Relaxed surfaces of Ba3Al2Si2 (Immm)

Miller indices refer to the conventional cell with roughly a = 4.2 Å, b = 5.1 Å, c = 19.6 Å. A slab's termination, or an adsorbate's site, needn't be the most stable one. Unless it was free, the lattice is the bulk crystal's, which may come from another functional.

A (001) slab (2 Al, 3 Ba and 2 Si atoms), relaxed in r2SCAN:
7
Lattice="4.3086 0 0 0 5.1488 0 0 0 23.1721" pbc="T T F"
Ba 2.154 0 7.884
Si 0 2.574 8.93
Al 2.154 2.574 10.276
Ba 0 0 11.586
Al 2.154 2.574 12.896
Si 0 2.574 14.242
Ba 2.154 0 15.288

A (001) slab with CO added as an adsorbate (4 Al, 6 Ba, 1 C, 1 O and 4 Si atoms), relaxed in r2SCAN with the first 8 atoms held:
16
Lattice="4.3086 5.1488 0 -4.3086 5.1488 0 0 0 23.1721" pbc="T T F"
Ba -2.154 5.149 6.634
Ba 2.154 5.149 6.634
Si 0 2.574 7.68
Si 0 7.723 7.68
Al -2.154 2.574 9.026
Al 2.154 2.574 9.026
Ba 0 0 10.336
Ba 0 5.149 10.336
Al -2.034 7.697 11.611
Al 2.056 7.708 11.643
Si 0.02 2.561 12.858
Si -0.003 7.723 13.036
Ba 1.973 5.072 14.159
Ba -2.169 5.152 14.231
C -0.361 3.184 14.516
O 0.091 3.886 15.495

A (001) slab with CO added as an adsorbate (4 Al, 6 Ba, 1 C, 1 O and 4 Si atoms), relaxed in r2SCAN with the first 8 atoms held:
16
Lattice="4.3086 5.1488 0 -4.3086 5.1488 0 0 0 23.1721" pbc="T T F"
Ba -2.154 5.149 6.634
Ba 2.154 5.149 6.634
Si 0 2.574 7.68
Si 0 7.723 7.68
Al -2.154 2.574 9.026
Al 2.154 2.574 9.026
Ba 0 0 10.336
Ba 0 5.149 10.336
Al -2.001 7.723 11.63
Al 2.001 7.723 11.63
Si 0 2.574 12.795
Si 0 7.723 13.142
Ba -2.154 5.149 14.128
Ba 2.154 5.149 14.128
C 0 2.574 14.545
O 0 2.574 15.773
